Relaxed point defects in Cu2InAlSe2S2 (P1)

Each is one defect in a periodic cell, named by the atoms that it adds and removes. Nearby atoms may have rearranged, and its site needn't be the most stable one. Unless it was free, the lattice is the bulk crystal's, which may come from another functional.

Cu in place of one Se atom (Al6Cu13In6S12Se11, charge -2, atomic moments summing to 0.6 μB), relaxed in r2SCAN:
48
Lattice="-2.8127 8.3197 -5.5398 -2.8129 -8.3323 -5.5359 -11.0978 -0.002 0.0012" pbc="T T T"
Cu -5.598 0.019 -11.006
S -9.724 -1.332 -9.733
Se -6.973 1.679 -9.734
S -15.31 -1.21 -9.629
In -13.509 0.448 -8.619
Cu -11.151 -2.504 -8.39
Cu -5.376 -2.585 -8.245
In -8.391 0.147 -8.228
Cu -5.382 2.935 -8.238
Cu -10.617 3.291 -8.023
S -9.99 -3.896 -7.056
S -4.219 1.484 -6.911
S -4.418 -4.047 -6.762
Se -6.881 -1.35 -6.772
Se -12.514 -1.314 -6.806
S -9.811 1.585 -6.76
Se -12.442 4.266 -6.797
Se -6.777 4.265 -6.763
Al -5.759 -5.521 -5.607
Al -11.062 -5.314 -5.561
Cu -8.508 -2.809 -5.646
Cu -2.882 2.714 -5.551
Cu -2.92 -2.816 -5.505
Al -11.157 0.172 -5.54
Al -5.463 0.184 -5.524
Cu -8.284 2.812 -5.5
Al -5.499 5.746 -5.504
Al -11.212 5.902 -5.474
Cu -8.242 8.224 -5.529
S -7.676 -4.732 -4.705
Cu -9.236 -6.302 -4.405
S -12.571 -4.109 -4.265
S -12.558 1.414 -4.26
Se -9.734 4.428 -4.258
Se -9.632 -1.155 -4.214
S -6.945 1.413 -4.248
Se -4.013 4.413 -4.161
Se -4.218 -1.29 -4.144
Cu -2.578 -0.036 -2.891
In -11.195 -2.663 -2.795
In -11.24 2.937 -2.759
In -5.637 2.932 -2.757
In -6.044 -2.911 -2.678
Cu -8.177 0.193 -2.744
Se -4.074 1.261 -1.498
S -1.414 -1.185 -1.265
Se -9.667 1.508 -1.314
S -7.114 -0.993 -1.102

Cu in place of one Al atom (Al5Cu13In6S12Se12, charge -2), loosely relaxed in r2SCAN:
48
Lattice="-2.8127 8.3197 -5.5398 -2.8129 -8.3323 -5.5359 -11.0978 -0.002 0.0012" pbc="T T T"
Cu -5.666 -0.023 -11.014
S -15.354 -1.339 -9.751
S -9.81 -1.337 -9.803
Se -12.443 1.62 -9.798
Se -6.949 1.647 -9.741
Cu -10.975 -2.629 -8.311
Cu -5.502 -2.636 -8.297
In -8.383 0.057 -8.252
In -14.026 0.217 -8.264
Cu -10.975 2.907 -8.32
Cu -5.394 2.93 -8.314
Se -12.438 -1.314 -6.865
S -4.298 1.615 -6.857
Se -12.413 4.244 -6.852
S -9.855 -3.976 -6.837
S -4.31 -3.975 -6.844
Se -6.863 -1.336 -6.819
S -9.856 1.561 -6.848
Se -6.9 4.199 -6.834
Cu -8.341 -2.783 -5.591
Cu -13.911 2.733 -5.585
Al -11.127 -5.329 -5.542
Al -5.611 -5.326 -5.538
Cu -2.858 -2.779 -5.511
Al -11.143 0.213 -5.548
Cu -5.598 0.289 -5.54
Cu -8.403 2.73 -5.49
Al -5.596 5.734 -5.537
Al -11.14 5.802 -5.539
S -12.536 -4.096 -4.263
Se -4.081 -1.121 -4.262
S -6.991 -4.09 -4.229
Se -9.656 -1.144 -4.227
S -12.545 1.438 -4.239
S -7.056 1.436 -4.223
Se -9.672 4.428 -4.222
Se -4.106 4.377 -4.242
In -11.181 -2.626 -2.77
In -5.535 -2.58 -2.809
Cu -2.619 0.077 -2.796
Cu -8.187 0.169 -2.751
In -11.178 2.916 -2.763
In -5.696 2.87 -2.835
S -7.038 -1.195 -1.314
S -1.485 -1.203 -1.27
Se -9.653 1.453 -1.266
Se -4.057 1.477 -1.348
Cu -5.531 -0.007 -0.049

Cu in place of one Al atom (Al5Cu13In6S12Se12, charge -1, atomic moments summing to 0.9 μB), relaxed in r2SCAN:
48
Lattice="-2.8127 8.3197 -5.5398 -2.8129 -8.3323 -5.5359 -11.0978 -0.002 0.0012" pbc="T T T"
Cu -5.66 -0.022 -11.035
S -9.813 -1.333 -9.797
Se -12.455 1.609 -9.777
Se -6.937 1.637 -9.752
S -15.363 -1.336 -9.749
Cu -10.982 -2.624 -8.307
Cu -5.493 -2.648 -8.288
In -8.39 0.069 -8.261
In -14.036 0.204 -8.25
Cu -10.98 2.909 -8.323
Cu -5.398 2.913 -8.301
Se -12.436 -1.314 -6.856
S -9.85 1.569 -6.855
S -9.863 -3.98 -6.84
S -4.296 -3.969 -6.829
Se -6.872 -1.349 -6.818
S -4.312 1.621 -6.819
Se -12.413 4.234 -6.85
Se -6.903 4.212 -6.846
Cu -8.354 -2.787 -5.589
Al -11.137 0.224 -5.551
Cu -13.906 2.74 -5.571
Al -11.122 -5.343 -5.538
Al -5.607 -5.334 -5.545
Cu -2.834 -2.767 -5.494
Cu -5.616 0.256 -5.525
Cu -8.4 2.757 -5.505
Al -5.599 5.746 -5.541
Al -11.143 5.805 -5.542
Se -4.071 -1.126 -4.256
S -12.537 -4.114 -4.248
S -6.998 -4.1 -4.24
Se -9.646 -1.146 -4.24
S -12.532 1.446 -4.23
S -7.06 1.459 -4.248
Se -9.666 4.44 -4.23
Se -4.108 4.386 -4.239
In -11.17 -2.632 -2.772
In -5.553 -2.591 -2.827
Cu -2.619 0.091 -2.793
Cu -8.186 0.175 -2.773
In -11.167 2.934 -2.766
In -5.683 2.877 -2.822
S -7.04 -1.196 -1.33
S -1.481 -1.203 -1.286
Se -9.638 1.45 -1.29
Se -4.066 1.463 -1.34
Cu -5.551 -0.015 -0.039

Cu in place of one In atom (Al6Cu13In5S12Se12, charge -2), relaxed in r2SCAN:
48
Lattice="-2.8127 8.3197 -5.5398 -2.8129 -8.3323 -5.5359 -11.0978 -0.002 0.0012" pbc="T T T"
Cu -11.257 0.022 -11.022
S -9.823 -1.341 -9.786
Se -6.917 1.631 -9.776
S -15.277 -1.244 -9.693
Se -12.576 1.541 -9.669
Cu -11.045 2.86 -8.359
Cu -11.039 -2.588 -8.255
Cu -5.387 -2.598 -8.34
Cu -14.081 0.136 -8.312
In -8.443 0.138 -8.309
Cu -5.373 2.86 -8.295
Se -12.54 -1.221 -6.956
S -4.216 1.487 -6.92
Se -6.87 4.223 -6.868
S -9.868 -3.979 -6.841
S -4.297 -3.969 -6.842
Se -6.883 -1.32 -6.844
S -9.864 1.571 -6.843
Se -12.416 4.239 -6.831
Cu -13.853 -2.753 -5.598
Al -11.214 0.165 -5.615
Al -5.528 0.27 -5.61
Cu -2.846 2.716 -5.577
Al -11.08 -5.385 -5.475
Al -5.587 -5.325 -5.547
Cu -8.382 -2.795 -5.54
Cu -8.374 2.753 -5.545
Al -11.196 5.841 -5.482
Al -5.593 5.772 -5.542
Cu -13.883 8.257 -5.505
S -12.548 -4.113 -4.253
S -6.982 1.431 -4.254
S -7.004 -4.118 -4.237
Se -9.677 -1.131 -4.244
Se -4.107 -1.146 -4.244
S -12.541 1.445 -4.242
Se -9.648 4.427 -4.25
Se -4.094 4.421 -4.233
In -11.166 -2.657 -2.773
In -5.632 -2.614 -2.77
Cu -8.185 0.147 -2.778
Cu -2.633 0.145 -2.778
In -11.149 2.925 -2.781
In -5.63 2.933 -2.777
S -7.045 -1.188 -1.3
S -1.484 -1.193 -1.303
Se -9.62 1.462 -1.301
Se -4.083 1.46 -1.304

Cu in place of one In atom (Al6Cu13In5S12Se12, charge -1, atomic moments summing to 0.9 μB), relaxed in r2SCAN:
48
Lattice="-2.8127 8.3197 -5.5398 -2.8129 -8.3323 -5.5359 -11.0978 -0.002 0.0012" pbc="T T T"
Cu -11.245 0.03 -11.022
S -9.834 -1.347 -9.772
Se -6.916 1.629 -9.768
S -15.27 -1.246 -9.711
Se -12.587 1.533 -9.669
Cu -11.064 2.857 -8.363
Cu -5.387 -2.577 -8.337
Cu -14.07 0.122 -8.317
In -8.447 0.143 -8.308
Cu -5.381 2.866 -8.282
Cu -11.045 -2.604 -8.246
Se -12.546 -1.233 -6.952
S -4.181 1.503 -6.936
Se -6.871 4.217 -6.861
S -9.863 -3.985 -6.83
S -4.303 -3.966 -6.847
Se -6.88 -1.311 -6.845
S -9.875 1.569 -6.844
Se -12.421 4.243 -6.837
Cu -13.856 -2.762 -5.59
Al -11.222 0.173 -5.6
Al -5.504 0.26 -5.613
Cu -2.848 2.737 -5.569
Al -11.109 -5.384 -5.493
Al -5.589 -5.328 -5.538
Cu -8.377 -2.784 -5.543
Cu -8.376 2.747 -5.548
Al -11.175 5.824 -5.494
Al -5.592 5.774 -5.542
Cu -13.882 8.268 -5.511
S -6.963 1.432 -4.272
S -12.55 -4.115 -4.244
S -7.023 -4.122 -4.233
Se -4.095 -1.157 -4.24
Se -9.676 -1.125 -4.248
S -12.557 1.447 -4.233
Se -9.643 4.414 -4.246
Se -4.078 4.431 -4.231
In -11.168 -2.641 -2.775
In -5.631 -2.626 -2.769
Cu -8.165 0.148 -2.792
Cu -2.646 0.147 -2.768
In -11.153 2.921 -2.781
In -5.629 2.936 -2.782
S -7.037 -1.184 -1.301
S -1.487 -1.187 -1.298
Se -9.621 1.451 -1.32
Se -4.097 1.462 -1.294

Al in place of one S atom (Al7Cu12In6S11Se12, charge +1), relaxed in r2SCAN:
48
Lattice="-2.8127 8.3197 -5.5398 -2.8129 -8.3323 -5.5359 -11.0978 -0.002 0.0012" pbc="T T T"
Se -12.443 1.639 -9.891
S -9.808 -1.376 -9.784
Se -6.927 1.587 -9.767
S -15.357 -1.294 -9.733
Cu -5.234 2.805 -8.524
In -14.348 0.692 -8.364
Cu -10.979 2.838 -8.385
Cu -5.387 -2.595 -8.255
Cu -11.15 -2.521 -8.285
In -8.44 0.097 -8.27
Se -12.673 -1.087 -7.011
S -4.284 -3.997 -6.856
S -9.892 -3.854 -6.893
S -9.866 1.573 -6.855
Se -12.359 4.294 -6.937
Se -6.84 -1.289 -6.779
Se -6.696 3.985 -6.824
Al -4.546 2.186 -6.292
Cu -13.915 -2.681 -5.661
Al -11.096 -5.289 -5.611
Al -5.578 -5.342 -5.562
Al -11.223 0.198 -5.634
Al -5.579 5.76 -5.554
Cu -8.37 -2.785 -5.548
Cu -8.41 2.692 -5.484
Al -11.137 5.822 -5.483
Cu -2.873 8.217 -5.511
Cu -13.534 3.114 -5.28
Al -5.745 0.229 -5.204
S -12.538 -4.018 -4.382
S -7.006 -4.139 -4.272
Se -9.713 -1.135 -4.292
S -12.561 1.412 -4.219
Se -9.654 4.4 -4.239
Se -4.123 4.385 -4.189
Se -4.128 -1.233 -4.15
S -7.249 1.399 -3.978
In -11.198 -2.614 -2.821
Cu -2.666 0.115 -2.777
In -11.122 2.885 -2.752
In -5.604 -2.788 -2.733
In -5.722 2.882 -2.693
Cu -8.33 -0.034 -2.599
S -6.969 -1.263 -1.28
S -1.51 -1.213 -1.322
Se -4.063 1.453 -1.331
Se -9.669 1.429 -1.222
Cu -5.515 -0.025 -0.018

Al in place of one S atom (Al7Cu12In6S11Se12, charge +3), relaxed in r2SCAN:
48
Lattice="-2.8127 8.3197 -5.5398 -2.8129 -8.3323 -5.5359 -11.0978 -0.002 0.0012" pbc="T T T"
Cu -11.175 -0.011 -11.056
S -9.834 -1.367 -9.756
Se -12.459 1.607 -9.77
Se -6.909 1.599 -9.771
S -15.361 -1.297 -9.718
Cu -5.636 3.183 -8.535
Cu -10.989 2.878 -8.38
Cu -11.062 -2.621 -8.286
Cu -5.389 -2.643 -8.299
In -8.466 0.138 -8.294
In -14.129 0.359 -8.193
Se -6.895 -1.374 -6.874
Se -12.532 -1.285 -6.885
S -9.886 1.577 -6.859
Se -12.352 4.287 -6.92
S -4.306 -4.006 -6.844
S -9.879 -3.927 -6.847
Se -6.885 4.135 -6.77
Al -4.533 2.323 -6.513
Al -11.109 -5.349 -5.556
Cu -2.824 -2.789 -5.559
Al -11.167 0.194 -5.577
Al -5.595 5.816 -5.553
Al -5.6 -5.346 -5.548
Cu -8.376 -2.809 -5.547
Cu -8.471 2.703 -5.482
Al -11.124 5.817 -5.469
Cu -2.824 8.26 -5.514
Al -5.751 0.088 -5.383
Cu -13.557 3.018 -5.357
S -7.018 -4.119 -4.255
S -12.491 -4.042 -4.27
Se -9.627 -1.126 -4.275
Se -4.139 4.323 -4.284
Se -4.106 -1.178 -4.213
S -12.563 1.392 -4.206
S -7.108 1.43 -4.171
Se -9.658 4.397 -4.216
In -5.666 -2.669 -2.777
In -11.141 -2.548 -2.774
Cu -8.215 0.098 -2.7
Cu -2.692 0.131 -2.746
In -11.144 2.889 -2.743
In -5.685 2.879 -2.692
S -7.006 -1.202 -1.278
S -1.499 -1.17 -1.306
Se -9.626 1.421 -1.269
Se -4.1 1.438 -1.294

Al in place of one S atom (Al7Cu12In6S11Se12, charge -1), loosely relaxed in r2SCAN:
48
Lattice="-2.8127 8.3197 -5.5398 -2.8129 -8.3323 -5.5359 -11.0978 -0.002 0.0012" pbc="T T T"
S -15.347 -1.288 -9.813
Se -12.407 1.615 -9.825
S -9.806 -1.306 -9.723
Se -6.734 1.874 -9.707
Cu -5.546 -2.55 -8.453
In -13.933 0.167 -8.353
In -8.334 0.21 -8.379
Cu -10.967 -2.639 -8.299
Cu -10.93 2.833 -8.312
Cu -5.34 3.308 -7.978
S -4.476 -4.013 -7.089
S -9.702 -4.005 -6.977
Se -12.497 -1.406 -6.852
S -4.29 1.588 -6.864
Se -6.907 -1.336 -6.849
S -9.864 1.459 -6.812
Se -12.322 4.166 -6.817
Se -7.039 4.296 -6.683
Cu -3.259 -2.593 -5.799
Al -11.066 -5.283 -5.663
Al -5.55 -5.305 -5.567
Al -5.636 0.242 -5.581
Cu -13.827 2.693 -5.572
Cu -13.899 -8.228 -5.535
Cu -8.393 -2.822 -5.515
Al -11.119 0.059 -5.494
Cu -8.491 2.689 -5.469
Al -11.14 5.761 -5.547
Al -5.602 5.835 -5.514
Cu -8.371 8.273 -5.55
Al -13.073 -4.185 -4.633
Se -4.094 4.367 -4.342
S -6.979 -4.138 -4.25
Se -9.82 -1.413 -4.155
Se -4.153 -1.041 -4.21
S -12.518 1.352 -4.244
S -7.053 1.391 -4.249
Se -9.665 4.428 -4.187
Cu -8.252 -0.056 -2.908
In -5.633 -2.626 -2.804
In -11.143 2.848 -2.782
In -5.528 2.828 -2.846
In -11.504 -3.148 -2.683
Cu -2.528 0.09 -2.704
Se -9.537 1.368 -1.437
S -7.039 -1.206 -1.318
Se -4.012 1.406 -1.281
S -1.428 -1.2 -1.213

Al in place of one S atom (Al7Cu12In6S11Se12, charge -3), loosely relaxed in r2SCAN:
48
Lattice="-2.8127 8.3197 -5.5398 -2.8129 -8.3323 -5.5359 -11.0978 -0.002 0.0012" pbc="T T T"
S -9.786 -1.426 -9.874
Se -7.023 1.594 -9.831
Se -12.376 1.709 -9.838
S -15.364 -1.315 -9.684
Cu -5.125 2.665 -8.7
In -14.368 0.741 -8.376
Cu -10.895 2.969 -8.372
Cu -11.177 -2.497 -8.331
In -8.459 0.074 -8.314
Cu -5.406 -2.464 -8.106
S -9.948 -3.927 -6.987
Se -12.659 -1.091 -6.993
S -9.876 1.569 -6.871
Se -12.272 4.357 -6.874
S -4.281 -3.957 -6.81
Se -6.988 -1.304 -6.731
Se -6.265 3.638 -6.749
Al -4.377 2.021 -6.353
Al -11.064 -5.305 -5.585
Al -5.663 -5.301 -5.607
Cu -8.52 -2.818 -5.606
Cu -2.893 -2.605 -5.555
Al -11.268 0.244 -5.613
Cu -8.342 2.717 -5.595
Al -5.476 5.598 -5.537
Al -11.12 5.959 -5.5
Cu -2.894 8.191 -5.481
Cu -13.62 2.998 -5.439
Al -5.643 0.158 -5.288
S -7.05 -4.076 -4.408
S -12.503 -4.004 -4.401
Se -9.776 -1.129 -4.286
Se -9.651 4.414 -4.315
S -12.526 1.471 -4.17
S -7.202 1.411 -4.063
Se -4.277 -1.351 -3.997
Se -3.982 4.528 -4.01
Cu -2.677 0.05 -2.871
In -11.169 -2.683 -2.762
In -5.651 2.907 -2.831
Cu -8.46 0.156 -2.705
In -11.121 2.963 -2.745
In -5.768 -3.053 -2.217
Se -4.057 1.445 -1.402
S -1.513 -1.258 -1.32
S -7.177 -0.947 -1.22
Se -9.729 1.493 -1.158
Cu -5.496 -0.013 -0.028

Al in place of one S atom (Al7Cu12In6S11Se12, charge -2, atomic moments summing to 0.5 μB), relaxed in r2SCAN:
48
Lattice="-2.8127 8.3197 -5.5398 -2.8129 -8.3323 -5.5359 -11.0978 -0.002 0.0012" pbc="T T T"
S -9.775 -1.41 -9.871
Se -12.417 1.685 -9.866
Se -6.983 1.613 -9.811
S -15.391 -1.305 -9.701
Cu -5.085 2.673 -8.666
Cu -11.176 -2.488 -8.355
In -14.363 0.67 -8.38
Cu -10.928 2.941 -8.39
In -8.436 0.083 -8.314
Cu -5.402 -2.477 -8.108
S -9.94 -3.895 -6.991
Se -12.658 -1.098 -6.995
S -9.871 1.574 -6.884
Se -12.334 4.324 -6.884
S -4.286 -3.955 -6.807
Se -6.268 3.679 -6.756
Se -6.925 -1.261 -6.726
Al -4.396 2.04 -6.337
Al -11.074 -5.294 -5.623
Al -5.654 -5.303 -5.588
Cu -8.485 -2.798 -5.627
Cu -2.893 -2.607 -5.557
Al -11.241 0.227 -5.631
Cu -8.346 2.72 -5.589
Al -5.477 5.631 -5.544
Al -11.15 5.938 -5.508
Cu -2.885 8.231 -5.503
Cu -13.617 3.075 -5.292
Al -5.606 0.151 -5.202
S -7.068 -4.089 -4.406
S -12.505 -4.01 -4.416
Se -9.75 -1.134 -4.304
Se -9.664 4.416 -4.32
S -12.535 1.424 -4.182
S -7.187 1.414 -4.058
Se -4.263 -1.385 -3.968
Se -4.011 4.52 -4.002
Cu -2.684 0.039 -2.855
In -11.181 -2.657 -2.801
In -5.664 2.899 -2.782
In -11.157 2.984 -2.77
Cu -8.442 0.142 -2.707
In -5.791 -3.093 -2.228
Se -4.046 1.438 -1.387
S -1.496 -1.245 -1.319
S -7.18 -0.996 -1.237
Se -9.736 1.511 -1.223
Cu -5.512 -0.024 -0.036

Al in place of one Se atom (Al7Cu12In6S12Se11, charge +1), relaxed in r2SCAN:
48
Lattice="-2.8127 8.3197 -5.5398 -2.8129 -8.3323 -5.5359 -11.0978 -0.002 0.0012" pbc="T T T"
Cu -11.628 -0.486 -10.523
S -15.349 -1.322 -9.773
S -9.681 -1.343 -9.791
Se -6.907 1.686 -9.789
In -13.515 0.115 -8.672
Cu -11.168 -2.416 -8.463
Cu -5.429 -2.617 -8.346
In -8.342 0.15 -8.308
Cu -5.358 2.905 -8.309
Cu -10.771 3.073 -8.159
S -9.888 -3.71 -7.057
S -4.117 1.474 -7.073
S -4.376 -4.005 -6.863
Se -12.504 4.168 -6.891
Se -6.859 4.207 -6.884
Se -12.51 -1.354 -6.762
Se -6.832 -1.314 -6.848
S -9.864 1.521 -6.848
Se -7.285 -6.811 -6.537
Al -5.463 0.281 -5.672
Al -11.022 -5.05 -5.613
Cu -8.436 -2.723 -5.6
Cu -2.882 2.636 -5.585
Cu -8.378 2.754 -5.568
Al -11.25 5.716 -5.553
Al -5.528 5.724 -5.579
Cu -13.847 -8.281 -5.534
Al -5.638 -5.322 -5.516
Cu -2.925 -2.845 -5.521
Al -11.188 0.183 -5.514
Al -9.033 -6.356 -4.673
S -7.077 -4.033 -4.261
S -6.932 1.453 -4.33
Se -9.694 4.396 -4.277
Se -4.035 4.363 -4.271
S -12.548 -4.045 -4.248
Se -9.615 -1.074 -4.205
Se -4.129 -1.132 -4.227
S -12.56 1.455 -4.204
Cu -2.502 -0.045 -2.892
In -11.171 -2.574 -2.802
Cu -8.133 0.246 -2.78
In -5.698 3.02 -2.826
In -5.62 -2.575 -2.71
In -11.134 2.901 -2.719
S -7.13 -1.204 -1.27
S -1.444 -1.151 -1.265
Se -9.501 1.547 -1.248

Al in place of one Se atom (Al7Cu12In6S12Se11, charge +3), relaxed in r2SCAN:
48
Lattice="-2.8127 8.3197 -5.5398 -2.8129 -8.3323 -5.5359 -11.0978 -0.002 0.0012" pbc="T T T"
Cu -16.706 0.001 -11.058
S -15.318 -1.275 -9.762
Se -6.909 1.655 -9.766
S -9.766 -1.419 -9.674
In -13.715 0.282 -8.556
Cu -5.419 -2.579 -8.353
Cu -11.05 -2.667 -8.263
In -8.378 0.155 -8.284
Cu -5.415 2.928 -8.31
Cu -10.818 3.06 -8.165
S -4.192 1.561 -6.982
S -4.337 -3.97 -6.871
Se -12.47 -1.32 -6.876
Se -6.849 -1.325 -6.856
Se -12.468 4.215 -6.85
Se -6.88 4.215 -6.858
S -9.804 -3.923 -6.828
S -9.884 1.542 -6.834
Al -11.297 -5.153 -5.668
Cu -2.848 -2.777 -5.578
Cu -8.378 -2.672 -5.556
Al -5.51 0.251 -5.642
Cu -2.872 2.708 -5.558
Cu -8.39 2.754 -5.575
Al -5.557 -5.313 -5.518
Al -11.21 0.201 -5.51
Al -5.563 5.741 -5.549
Al -11.173 5.76 -5.516
Cu -8.314 7.975 -5.53
Al -8.875 -6.33 -4.693
S -7.079 -4.089 -4.282
Se -4.126 -1.159 -4.25
S -6.978 1.434 -4.328
S -12.576 -4.032 -4.223
Se -9.653 -1.089 -4.22
S -12.629 1.424 -4.206
Se -9.656 4.385 -4.244
Se -4.04 4.408 -4.247
In -5.677 2.966 -2.9
Cu -2.627 0.004 -2.82
Cu -8.153 0.217 -2.812
In -11.203 2.905 -2.795
In -11.169 -2.553 -2.749
In -5.62 -2.599 -2.724
S -7.107 -1.157 -1.302
S -1.5 -1.144 -1.252
Se -9.607 1.468 -1.31
Se -4.315 1.504 -1.12

Al in place of one Se atom (Al7Cu12In6S12Se11, charge -1), loosely relaxed in r2SCAN:
48
Lattice="-2.8127 8.3197 -5.5398 -2.8129 -8.3323 -5.5359 -11.0978 -0.002 0.0012" pbc="T T T"
Al -12.066 1.74 -9.883
S -15.407 -1.39 -9.795
S -9.729 -1.386 -9.809
Se -6.923 1.625 -9.79
In -13.918 0.403 -8.578
Cu -11.104 -2.484 -8.351
Cu -5.451 -2.642 -8.292
In -8.439 0.139 -8.323
Cu -5.456 2.924 -8.325
Cu -10.697 2.906 -8.249
S -9.918 -3.82 -6.972
Se -12.537 -1.264 -6.866
Se -12.386 4.157 -6.947
Se -6.906 4.238 -6.858
S -4.299 -3.964 -6.848
Se -6.885 -1.314 -6.842
S -4.366 1.593 -6.833
S -9.765 1.528 -6.734
Cu -13.914 -2.772 -5.573
Cu -8.41 -2.803 -5.587
Al -11.18 0.159 -5.558
Cu -13.928 2.734 -5.593
Al -5.529 5.729 -5.573
Al -11.052 -5.278 -5.529
Al -5.571 -5.301 -5.538
Al -5.607 0.264 -5.545
Cu -8.333 2.789 -5.466
Al -11.19 5.769 -5.548
S -12.604 -4.091 -4.266
S -6.964 -4.028 -4.252
Se -4.103 -1.109 -4.252
S -12.547 1.451 -4.28
Se -4.067 4.378 -4.253
Se -9.654 -1.153 -4.22
S -7.013 1.426 -4.178
Se -9.679 4.436 -4.25
In -11.184 -2.68 -2.819
Cu -2.598 0.134 -2.823
In -11.172 2.906 -2.784
In -5.677 2.997 -2.765
In -5.608 -2.53 -2.738
Cu -8.23 0.138 -2.72
Se -4.021 1.518 -1.39
S -1.473 -1.208 -1.343
Se -9.638 1.502 -1.292
S -7.028 -1.113 -1.217
Cu -5.334 -0.034 -0.07
Cu -11.093 -0.037 -0.03

Al in place of one Se atom (Al7Cu12In6S12Se11, charge -3), loosely relaxed in r2SCAN:
48
Lattice="-2.8127 8.3197 -5.5398 -2.8129 -8.3323 -5.5359 -11.0978 -0.002 0.0012" pbc="T T T"
Cu -16.641 0.004 -11.02
S -9.701 -1.313 -9.859
Se -6.947 1.669 -9.757
S -15.108 -1.084 -9.695
Cu -11.05 -2.465 -8.444
Cu -5.237 -2.436 -8.313
In -8.374 0.106 -8.3
In -13.469 0.733 -8.287
Cu -5.45 2.966 -8.306
Cu -11.399 2.563 -7.956
S -9.969 -3.864 -7.051
Se -12.446 -1.298 -6.855
S -4.349 -3.931 -6.779
Se -6.864 -1.344 -6.752
S -9.777 1.516 -6.764
S -4.345 1.62 -6.837
Se -6.839 4.293 -6.815
Se -12.482 4.32 -6.695
Al -11.181 -5.272 -5.606
Cu -8.48 -2.884 -5.572
Al -11.058 5.957 -5.563
Cu -2.913 -2.659 -5.537
Al -11.105 0.139 -5.534
Al -5.535 0.274 -5.493
Cu -8.308 2.826 -5.526
Cu -2.901 2.768 -5.487
Al -5.492 5.739 -5.547
Al -5.763 -5.143 -5.303
Al -9.274 -6.648 -4.792
S -7.888 -4.807 -4.381
S -12.633 -4.028 -4.284
S -12.489 1.457 -4.317
Se -9.674 4.459 -4.282
Se -9.615 -1.169 -4.192
Se -4.04 -0.982 -4.178
S -6.975 1.487 -4.195
Se -4.013 4.492 -4.125
In -5.596 -3.042 -3.319
In -11.165 -2.694 -2.795
Cu -2.438 0.167 -2.76
In -11.252 3.015 -2.797
Cu -8.119 0.154 -2.704
In -5.573 2.946 -2.699
S -6.899 -1.391 -1.554
Se -9.693 1.512 -1.404
Se -3.849 1.529 -1.393
S -1.374 -1.193 -1.276
Cu -5.527 -0.209 -0.183

Al in place of one Se atom (Al7Cu12In6S12Se11, charge +2, atomic moments summing to 0.7 μB), relaxed in r2SCAN:
48
Lattice="-2.8127 8.3197 -5.5398 -2.8129 -8.3323 -5.5359 -11.0978 -0.002 0.0012" pbc="T T T"
Cu -11.605 -0.484 -10.539
S -15.344 -1.317 -9.761
Se -6.903 1.683 -9.785
S -9.699 -1.36 -9.744
In -13.568 0.165 -8.667
Cu -11.132 -2.481 -8.407
Cu -5.443 -2.611 -8.348
In -8.34 0.164 -8.296
Cu -5.367 2.921 -8.315
Cu -10.786 3.068 -8.164
S -4.125 1.496 -7.065
S -9.862 -3.764 -6.994
S -4.361 -3.996 -6.869
Se -6.833 -1.308 -6.85
Se -12.497 4.177 -6.884
Se -6.866 4.212 -6.877
Se -12.499 -1.343 -6.8
S -9.866 1.531 -6.846
Se -7.262 -6.812 -6.545
Al -5.467 0.274 -5.665
Al -11.101 -5.095 -5.639
Cu -8.414 -2.706 -5.593
Cu -2.877 2.654 -5.587
Cu -8.378 2.755 -5.565
Al -5.539 5.733 -5.573
Cu -13.852 -8.295 -5.524
Al -5.62 -5.319 -5.518
Cu -2.895 -2.823 -5.547
Al -11.185 0.191 -5.515
Al -11.238 5.725 -5.547
Al -8.974 -6.331 -4.696
S -12.55 -4.04 -4.251
S -7.082 -4.045 -4.264
S -6.937 1.447 -4.332
Se -9.682 4.396 -4.273
Se -4.036 4.372 -4.273
Se -9.617 -1.077 -4.216
Se -4.125 -1.148 -4.237
S -12.579 1.444 -4.214
Cu -2.503 -0.066 -2.901
In -11.163 -2.563 -2.786
Cu -8.136 0.243 -2.789
In -11.156 2.902 -2.752
In -5.682 3 -2.847
In -5.627 -2.575 -2.702
S -7.132 -1.181 -1.264
S -1.455 -1.146 -1.258
Se -9.536 1.521 -1.269

Al in place of one Se atom (Al7Cu12In6S12Se11, charge -2, atomic moments summing to 0.5 μB), relaxed in r2SCAN:
48
Lattice="-2.8127 8.3197 -5.5398 -2.8129 -8.3323 -5.5359 -11.0978 -0.002 0.0012" pbc="T T T"
Cu -16.648 0.006 -11.005
S -9.726 -1.269 -9.844
S -15.119 -1.1 -9.687
Se -6.956 1.672 -9.743
Cu -11.078 -2.438 -8.454
Cu -5.238 -2.443 -8.291
In -8.367 0.118 -8.261
In -13.477 0.661 -8.277
Cu -5.448 2.973 -8.306
Cu -11.392 2.528 -7.979
S -9.955 -3.839 -7.086
S -4.307 1.621 -6.859
S -4.367 -3.945 -6.754
Se -12.449 -1.307 -6.824
Se -6.824 4.29 -6.801
Se -6.859 -1.353 -6.745
S -9.791 1.518 -6.738
Se -12.483 4.291 -6.715
Al -11.161 -5.278 -5.731
Cu -8.487 -2.873 -5.575
Al -11.084 5.926 -5.556
Cu -2.879 -2.718 -5.513
Al -11.118 0.146 -5.497
Al -5.498 0.256 -5.514
Cu -8.312 2.83 -5.517
Cu -2.913 2.776 -5.47
Al -5.506 5.766 -5.54
Al -5.765 -5.151 -5.279
Al -9.264 -6.609 -4.803
S -7.872 -4.788 -4.37
S -12.559 -4.098 -4.296
S -12.52 1.461 -4.279
Se -9.681 4.455 -4.271
Se -9.616 -1.174 -4.187
Se -4.014 -1.013 -4.19
S -6.955 1.47 -4.227
Se -4.01 4.521 -4.133
In -5.591 -3.013 -3.265
In -11.171 -2.689 -2.79
In -11.264 3.023 -2.791
In -5.589 2.975 -2.77
Cu -8.123 0.168 -2.734
Cu -2.487 0.157 -2.733
S -6.931 -1.331 -1.501
Se -9.707 1.495 -1.427
Se -3.929 1.53 -1.377
S -1.38 -1.183 -1.268
Cu -5.4 -0.164 -0.31
